Relaxed structures from a DFT study of the aqueous cleavage of the Sc-O bond of Sc(OH)2(H2O)-OSc(OH)2(H2O) (a cluster model of Sc2O3) by acid hydrolysis with H3O⁺; 3 further explicit waters, hydrolysis

They can include metastable forms and fragments. Learned potentials proposed many of the starting structures.

The reactants' complex (17 H, 11 O and 2 Sc atoms, charge +1, singlet), relaxed in B3LYP-D4 in a continuum of water:
30
pbc="F F F"
O -0.29 1.184 -2.373
Sc 0.223 1.969 -0.585
O 1.692 3.23 -1.751
O 1.784 1.034 0.355
O -1.112 0.656 0.363
Sc -1.152 -1.403 0.195
O -1.187 -1.167 -1.973
O -3.033 -1.809 0.408
O -0.762 -3.589 0.037
O -0.608 -1.444 2.313
O -0.484 3.627 0.199
O 1.061 -1.426 -0.153
O 1.34 0.238 2.858
H 0.087 1.427 -3.229
H 2.284 2.788 -2.381
H 2.697 1.3 0.175
H 1.542 0.609 1.949
H -2.054 -1.27 -2.394
H -3.591 -2.597 0.383
H -1.414 -4.24 0.342
H 0.113 -3.974 0.201
H 2.246 3.864 -1.268
H 0.135 -0.816 2.58
H -0.422 -2.298 2.732
H 1.466 -0.515 0.015
H -0.478 4.517 -0.177
H -1.658 1.043 1.064
H 1.364 -1.7 -1.032
H -0.835 -0.234 -2.241
H 1.046 0.993 3.388

The products' complex (17 H, 11 O and 2 Sc atoms, charge +1, singlet), relaxed in B3LYP-D4 in a continuum of water:
30
pbc="F F F"
O -2.606 -0.633 0.964
Sc -1.065 -1.809 -0.054
O -1.487 -0.355 -1.613
O 0.644 -2.199 -1.322
O 0.153 -1.676 1.52
Sc 1.583 1.265 -0.314
O 2.275 -0.319 1.037
O -0.242 1.832 -1.068
O 2.876 2.694 -0.525
O 1.996 -0.086 -1.769
O -1.992 -3.493 -0.168
O 0.718 1.881 1.66
O -1.903 1.924 0.973
H -2.863 -0.914 1.857
H -1.015 0.543 -1.476
H 1.249 -2.914 -1.072
H -1.409 2.016 0.105
H 1.471 -0.906 1.29
H -0.279 2.493 -1.774
H -2.427 0.352 1.015
H 3.574 2.744 -1.192
H -1.281 -0.637 -2.518
H 1.225 -1.369 -1.538
H 1.874 0.188 -2.69
H 0.974 1.41 2.468
H -1.978 -4.245 0.44
H -0.205 -1.49 2.4
H -0.267 1.959 1.673
H 2.939 -0.918 0.662
H -2.53 2.661 1.025
